Relaxed point defects in CoSi2 (Fm-3m)

Each is one defect in a periodic cell, named by the atoms that it adds and removes. Nearby atoms may have rearranged, and its site needn't be the most stable one. Unless it was free, the lattice is the bulk crystal's, which may come from another functional.

Ga in place of one Co atom (Co19GaSi40), relaxed in r2SCAN:
60
Lattice="-2.6575 5.3149 7.9724 7.9724 5.3149 2.6575 2.6575 5.3149 -7.9724" pbc="T T T"
Si 4.086 6.737 -6.544
Si 1.328 3.986 -3.964
Si 1.328 6.644 -3.964
Si 3.987 6.643 -3.96
Si 6.618 9.302 -3.985
Si 9.201 9.207 -3.886
Co 2.655 5.315 -2.655
Co 5.315 7.972 -2.657
Co 7.971 10.63 -2.654
Si 6.643 6.643 -1.355
Si 1.428 9.207 -1.429
Si 1.329 4.002 -1.324
Si 3.986 3.986 -1.329
Si 1.329 6.628 -1.324
Si 3.986 6.644 -1.329
Si 4.012 9.302 -1.329
Si 6.643 9.301 -1.328
Si 6.643 11.959 -1.328
Ga 0 0 0
Co 2.655 2.652 -0.001
Co 0 5.315 0
Co 5.311 5.315 -0.001
Co 2.655 7.978 -0.001
Co 7.971 7.967 0.002
Co 5.318 10.63 0.002
Co 7.971 13.292 0.002
Si 6.544 6.737 1.229
Si 1.324 4.002 1.329
Si 3.964 3.986 1.328
Si 1.324 6.628 1.329
Si 3.964 6.644 1.328
Si 4.008 9.301 1.329
Si 6.649 9.317 1.329
Si 6.649 11.943 1.329
Si 4.008 11.959 1.329
Si 1.429 9.207 1.428
Co 0.001 2.652 2.655
Co 2.655 5.315 2.655
Co 0.001 7.978 2.655
Co 5.317 7.967 2.659
Co 2.661 10.63 2.658
Co 5.317 13.292 2.659
Si 1.329 3.986 3.986
Si 1.329 6.644 3.986
Si 3.96 6.643 3.987
Si 1.329 9.302 4.012
Si 3.987 9.301 3.987
Si 6.643 9.317 3.981
Si 6.643 11.943 3.981
Si 3.987 11.959 3.987
Si 6.544 6.737 4.086
Co 0.001 5.315 5.311
Co 2.657 7.972 5.315
Co 5.317 10.63 5.312
Si -1.229 6.737 6.544
Si 1.355 6.643 6.643
Si 3.985 9.302 6.618
Si 6.644 9.301 6.621
Si 6.644 11.959 6.621
Si 3.886 9.207 9.201

Ga in place of one Si atom (Co20GaSi39), relaxed in r2SCAN:
60
Lattice="-2.6575 5.3149 7.9724 7.9724 5.3149 2.6575 2.6575 5.3149 -7.9724" pbc="T T T"
Ga 3.99 6.646 -6.642
Si 1.331 3.987 -3.985
Si 1.327 6.646 -3.981
Si 3.991 6.648 -3.974
Si 6.648 9.305 -3.983
Si 9.302 9.297 -3.981
Co 2.658 5.318 -2.66
Co 5.322 7.977 -2.657
Co 7.976 10.629 -2.653
Si 1.329 3.995 -1.331
Si 4.003 4 -1.345
Si 1.331 6.645 -1.329
Si 3.989 6.647 -1.333
Si 6.648 6.651 -1.327
Si 1.335 9.297 -1.331
Si 3.992 9.301 -1.327
Si 6.647 9.303 -1.327
Si 6.648 11.956 -1.327
Co 2.698 2.698 -0.034
Co 0 5.322 0
Co 5.317 5.322 -0.006
Co 2.664 7.97 -0.003
Co 7.974 7.978 0.001
Co 5.319 10.63 -0.001
Co 7.969 13.286 0.005
Si 1.333 4.003 1.33
Si 3.994 3.995 1.332
Si 1.333 6.646 1.33
Si 3.992 6.647 1.328
Si 6.645 6.646 1.324
Si 1.333 9.289 1.33
Si 3.993 9.297 1.327
Si 6.647 9.305 1.328
Si 4.001 11.959 1.33
Si 6.642 11.96 1.332
Co -0.033 2.698 2.694
Co 2.666 5.321 2.66
Co 0.002 7.97 2.663
Co 5.323 7.975 2.655
Co 2.697 10.594 2.696
Co 5.315 13.29 2.663
Si 1.337 3.995 3.991
Si -1.323 6.647 3.994
Si 1.335 6.645 3.989
Si 3.996 6.644 3.986
Si 6.636 6.644 3.988
Si 1.331 9.297 3.991
Si 4.008 9.293 4
Si 6.644 9.31 3.986
Si 3.994 11.961 3.994
Si 6.646 11.962 3.99
Co 0.009 5.317 5.321
Co 2.67 7.97 5.314
Co 5.322 10.637 5.324
Si -1.325 6.648 6.634
Si 1.339 6.646 6.642
Si 3.991 9.303 6.645
Si 6.635 9.314 6.663
Si 3.973 9.293 9.291
Co 5.284 10.594 10.595
